Relaxed structures: PbTiO3/CaSnO3 on GdScO3(001)

Each layer is strained to the substrate's lattice, and an alloy is one ordered cell. In a superlattice, the layers' middles were held while the interfaces relaxed.

A superlattice of the two layers (Ca11O72Pb13Sn11Ti13), relaxed in r2SCAN:
120
Lattice="5.601 0 0 0 5.601 0 0 0 47.1301" pbc="T T T"
Ti 2.755 2.742 0.115
Sn 0.007 5.562 0.075
O 3.99 1.277 0.379
O 4.347 4.002 0.392
Ca 5.555 2.564 1.942
Ca 2.844 5.331 1.94
O 0.536 0.193 2.028
O 2.311 2.946 1.975
O 3.898 1.106 3.537
O 4.488 3.914 3.53
Sn 5.584 0.001 3.976
Sn 2.81 2.793 3.969
O 1.119 1.668 4.387
O 1.676 4.461 4.369
Ca 2.728 0.267 5.918
O 3.384 2.585 5.931
Ca 0.068 3.069 5.926
O 5.016 5.384 5.933
O 1.119 1.673 7.471
O 1.682 4.473 7.471
Sn 0 0 7.895
Sn 2.8 2.8 7.895
O 3.919 1.128 8.319
O 4.482 3.928 8.319
O 0.574 0.209 9.868
Ca 5.538 2.53 9.868
O 2.226 3.01 9.868
Ca 2.864 5.331 9.868
O 3.919 1.128 11.418
O 4.482 3.928 11.418
Sn 0 0 11.842
Sn 2.8 2.8 11.842
O 1.119 1.673 12.266
O 1.682 4.473 12.266
Ca 2.737 0.27 13.816
O 3.375 2.591 13.816
Ca 0.063 3.071 13.816
O 5.027 5.392 13.816
O 1.119 1.67 15.346
O 1.679 4.476 15.371
Sn 5.594 0.007 15.783
Sn 2.798 2.797 15.78
O 3.911 1.126 16.21
O 4.477 3.932 16.218
O 0.556 0.231 17.749
O 2.224 2.984 17.742
Ca 5.527 2.553 17.783
Ca 2.846 5.319 17.757
O 3.905 1.135 19.331
O 4.441 3.951 19.343
Sn 5.596 0.006 19.713
Sn 2.762 2.785 19.716
O 1.665 4.481 20.009
O 1.035 1.738 20.131
O 3.22 2.748 21.733
Pb 2.77 0.134 21.774
Ca 0.008 3.022 21.845
O 5.292 5.425 21.751
O 1.281 1.45 23.438
O 1.454 4.174 23.482
Ti 5.583 0.15 23.646
Ti 2.844 2.941 23.64
O 4.141 1.292 23.814
O 4.277 4.076 23.826
O 2.64 2.687 25.616
Pb 0.04 3.033 25.628
O 0.172 5.507 25.614
Pb 2.822 0.233 25.656
O 4.193 1.321 27.48
O 4.213 4.129 27.476
Ti 0.016 0.132 27.571
Ti 2.811 2.934 27.57
O 1.421 1.32 27.684
O 1.39 4.122 27.678
Pb 2.81 0.174 29.547
O 2.935 2.725 29.53
Pb 0.014 2.974 29.544
O 5.471 5.523 29.531
O 1.398 1.402 31.389
O 1.402 4.203 31.389
Ti 0 0 31.487
Ti 2.8 2.8 31.487
O 4.199 1.398 31.586
O 4.203 4.199 31.586
O 0.133 0 33.443
Pb 2.81 0 33.443
O 2.667 2.801 33.443
Pb 5.591 2.8 33.443
O 4.199 1.398 35.299
O 4.203 4.199 35.299
Ti 0 0 35.398
Ti 2.8 2.8 35.398
O 1.398 1.402 35.497
O 1.402 4.203 35.497
Pb 2.791 0 37.353
O 5.468 0 37.353
Pb 0.01 2.801 37.353
O 2.934 2.8 37.353
O 1.384 1.481 39.212
O 1.413 4.284 39.208
Ti 2.808 2.691 39.316
Ti 5.595 5.494 39.296
O 4.206 1.464 39.393
O 4.198 4.267 39.391
O 0.131 0.11 41.268
Pb 0.023 2.579 41.255
O 2.667 2.921 41.263
Pb 2.787 5.366 41.255
O 4.22 1.495 43.103
O 4.188 4.29 43.112
Ti 5.585 5.488 43.206
O 1.381 1.507 43.323
Ti 2.819 2.679 43.26
O 1.412 4.304 43.332
Pb 0.001 2.654 45.129
Pb 2.777 5.416 45.141
O 5.396 0.129 45.167
O 2.996 2.886 45.196
O 1.217 1.665 46.995
O 1.668 4.408 46.995
